Relaxed crystal structures

Mg2NH (Pmmn), relaxed in r2SCAN:
{"group": "Pmmn", "origin": 2, "cell": {"a": 3.202, "b": 4.039, "c": 6.85}, "sites": [["Mg", "2a", 0.25, 0.25, 0.0674], ["Mg", "2a", 0.25, 0.25, 0.657], ["N", "2b", 0.25, 0.75, 0.1448], ["H", "2b", 0.25, 0.75, 0.57]]}
